Relaxed surfaces of NaTiO2 (R-3m)

Miller indices refer to the conventional cell with roughly a = 3.0 Å, c = 16.3 Å. A slab's termination, or an adsorbate's site, needn't be the most stable one. Unless it was free, the lattice is the bulk crystal's, which may come from another functional.

A (0001) slab (4 Na, 8 O and 4 Ti atoms), relaxed in r2SCAN:
16
Lattice="3.0096 0 0 0 5.2129 0 0 0 25.6515" pbc="T T F"
Na 0 0.017 7.483
O 1.505 4.378 9.03
O 0 1.687 9.088
Ti 1.505 0.891 10.14
Ti 0 3.45 10.063
O 1.505 2.618 11.24
O 0 5.203 11.234
Na 0 1.738 12.826
Na 1.505 4.344 12.826
O 1.505 0.858 14.411
O 0 3.485 14.417
Ti 1.505 2.584 15.512
Ti 0 0.025 15.589
O 0 1.787 16.564
O 1.505 4.31 16.622
Na 0 3.458 18.168

A (0001) slab (2 Na, 4 O and 2 Ti atoms, net moment 0.5 μB), relaxed in r2SCAN with the first 3 atoms held:
8
Lattice="3.0096 0 0 -1.5048 2.6064 0 0 0 24.065" pbc="T T F"
Na 0 0 11.239
O 0 1.738 12.826
Ti 1.505 0.869 13.947
O 0 0 7.612
Ti 0 1.738 8.494
O 1.505 0.869 9.661
O 0 0 15.075
Na 0 1.738 16.68

A (10-14) slab (10 Na, 20 O and 10 Ti atoms), relaxed in r2SCAN:
40
Lattice="3.0096 0 0 0 12.8698 0 0 0 23.8458" pbc="T T F"
Na 0 6.428 7.338
Na 0 12.863 7.338
O 1.505 1.896 7.419
O 1.505 8.331 7.419
O 1.505 4.593 7.589
O 1.505 11.028 7.589
Ti 0 3.176 7.708
Ti 0 9.61 7.708
Na 1.505 1.344 9.727
O 0 3.174 9.667
Ti 1.505 4.603 9.676
Na 1.505 7.779 9.727
O 0 9.608 9.667
Ti 1.505 11.038 9.676
O 0 6.007 9.86
O 0 12.442 9.86
O 1.505 4.65 11.807
O 1.505 11.084 11.807
Na 0 2.815 11.923
Ti 0 6.033 11.923
Na 0 9.25 11.923
Ti 0 12.468 11.923
O 1.505 0.981 12.039
O 1.505 7.416 12.039
O 0 6.058 13.986
O 0 12.493 13.986
Na 1.505 4.287 14.119
Na 1.505 10.722 14.118
Ti 1.505 1.027 14.17
O 0 2.457 14.179
Ti 1.505 7.462 14.17
O 0 8.892 14.179
Ti 0 2.455 16.138
Ti 0 8.89 16.138
O 1.505 1.037 16.257
O 1.505 7.472 16.257
O 1.505 3.734 16.427
O 1.505 10.169 16.427
Na 0 5.637 16.508
Na 0 12.072 16.508

A (10-17) slab (24 Na, 48 O and 24 Ti atoms), relaxed in r2SCAN:
96
Lattice="6.0193 0 0 0 16.2871 0 0 0 25.2203" pbc="T T F"
Na 1.503 7.709 7.057
Na 0.002 15.853 7.058
O 0.076 6.279 8.012
O 2.923 6.281 7.998
O 1.428 14.423 8.012
O 4.601 14.424 7.997
Ti 4.505 5.208 8.5
Ti 3.019 13.351 8.5
O 0.044 3.748 8.616
O 2.969 3.754 8.614
Ti 1.5 4.949 8.558
O 1.461 11.891 8.616
O 4.555 11.897 8.614
Ti 0.004 13.093 8.558
Na 1.526 1.926 8.921
Na 5.998 10.069 8.919
Na 4.506 2.004 8.969
Na 3.018 10.148 8.97
O 0.016 0.277 9.7
O 1.488 8.421 9.699
O 3.004 0.367 9.766
O 4.521 8.51 9.766
Ti 3.17 7.015 9.916
Ti 5.854 7.023 9.928
Ti 1.67 15.167 9.928
Ti 4.354 15.158 9.916
O 1.509 5.62 10.291
O 6.015 13.763 10.291
O 4.515 5.501 10.424
O 3.009 13.645 10.424
Na 3.015 3.854 10.949
Na 4.509 11.998 10.949
Na 0.005 3.848 10.961
Na 1.499 11.992 10.96
O 4.536 2.193 11.46
O 2.987 10.335 11.461
Ti 0.028 0.761 11.598
O 1.522 2.206 11.576
Ti 1.474 8.904 11.597
O 6.002 10.35 11.576
Ti 3.019 0.859 11.767
Ti 4.508 9.003 11.768
O 3.024 7.592 11.943
O 5.996 7.553 11.939
O 1.528 15.698 11.938
O 4.5 15.734 11.944
Na 1.505 5.839 12.61
Na 4.511 5.839 12.61
Na 0 13.983 12.61
Na 3.013 13.983 12.61
O 3.024 4.088 13.276
O 5.996 4.124 13.282
O 4.5 12.231 13.277
O 1.528 12.269 13.281
Ti 4.505 2.676 13.453
Ti 3.016 10.819 13.453
O 6.002 1.33 13.644
Ti 1.477 2.775 13.622
O 1.522 9.472 13.644
Ti 0.031 10.919 13.623
O 2.988 1.343 13.76
O 4.537 9.487 13.76
Na 0.005 7.831 14.26
Na 3.016 7.825 14.271
Na 1.499 15.974 14.26
Na 4.509 15.969 14.271
O 4.515 6.178 14.796
O 3.009 14.321 14.796
O 1.509 6.06 14.929
O 6.015 14.203 14.929
Ti 3.171 4.665 15.305
Ti 5.854 4.656 15.292
Ti 1.67 12.799 15.292
Ti 4.354 12.808 15.305
O 4.52 3.169 15.455
O 1.489 3.258 15.521
O 3.003 11.312 15.455
O 0.016 11.402 15.521
Na 3.018 1.532 16.251
Na 5.998 1.61 16.299
Na 4.506 9.675 16.251
Na 1.526 9.754 16.301
O 0.044 7.931 16.604
O 2.969 7.925 16.606
O 1.461 16.075 16.604
O 4.555 16.069 16.606
Ti 4.506 6.471 16.721
Ti 1.5 6.73 16.662
Ti 3.019 14.615 16.721
Ti 0.005 14.873 16.662
O 0.077 5.4 17.208
O 2.923 5.399 17.223
O 1.428 13.544 17.208
O 4.602 13.542 17.223
Na 1.503 3.97 18.162
Na 0.002 12.113 18.163

A (1 0 -1 10) slab (16 Na, 32 O and 16 Ti atoms), relaxed in r2SCAN:
64
Lattice="3.0096 0 0 0 20.4757 0 0 0 25.4556" pbc="T T F"
Na 1.505 9.513 6.944
Na 1.505 19.75 6.942
O 1.505 7.217 7.495
O 1.505 17.454 7.493
Ti 0 6.031 8.12
Ti 0 16.268 8.119
O 1.505 4.74 8.39
O 1.505 14.977 8.39
O 0 9.411 8.836
O 0 19.649 8.835
Na 0 2.971 9.002
Na 0 13.209 9.002
Ti 1.505 8.083 9.356
Ti 1.505 18.321 9.354
O 0 6.796 9.937
O 0 17.033 9.936
O 1.505 1.478 10.144
O 1.505 11.716 10.144
Ti 0 0.161 10.554
Ti 0 10.4 10.555
Na 1.505 5.19 10.71
Na 1.505 15.428 10.709
O 1.505 9.1 11.159
O 1.505 19.337 11.158
O 0 3.678 11.535
O 0 13.915 11.535
Ti 1.505 2.38 12.01
Ti 1.505 12.618 12.01
Na 0 7.459 12.105
Na 0 17.696 12.104
O 0 1.025 12.439
O 0 11.263 12.44
O 1.505 5.863 13.016
O 1.505 16.101 13.015
Ti 0 4.509 13.445
Na 1.505 9.668 13.352
Ti 0 14.747 13.445
Na 1.505 19.905 13.351
O 1.505 3.211 13.92
O 1.505 13.449 13.921
O 0 8.027 14.298
O 0 18.265 14.297
Na 0 1.699 14.746
Na 0 11.937 14.746
Ti 1.505 6.727 14.902
Ti 1.505 16.964 14.9
O 0 5.411 15.311
O 0 15.649 15.311
O 1.505 0.093 15.519
O 1.505 10.331 15.52
Ti 0 9.043 16.101
Ti 0 19.281 16.1
Na 1.505 3.917 16.453
Na 1.505 14.155 16.454
O 1.505 7.715 16.62
O 1.505 17.953 16.619
O 0 2.149 17.065
O 0 12.387 17.066
Ti 1.505 0.858 17.335
Ti 1.505 11.096 17.336
O 0 9.91 17.962
O 0 20.147 17.961
Na 0 7.614 18.514
Na 0 17.851 18.512
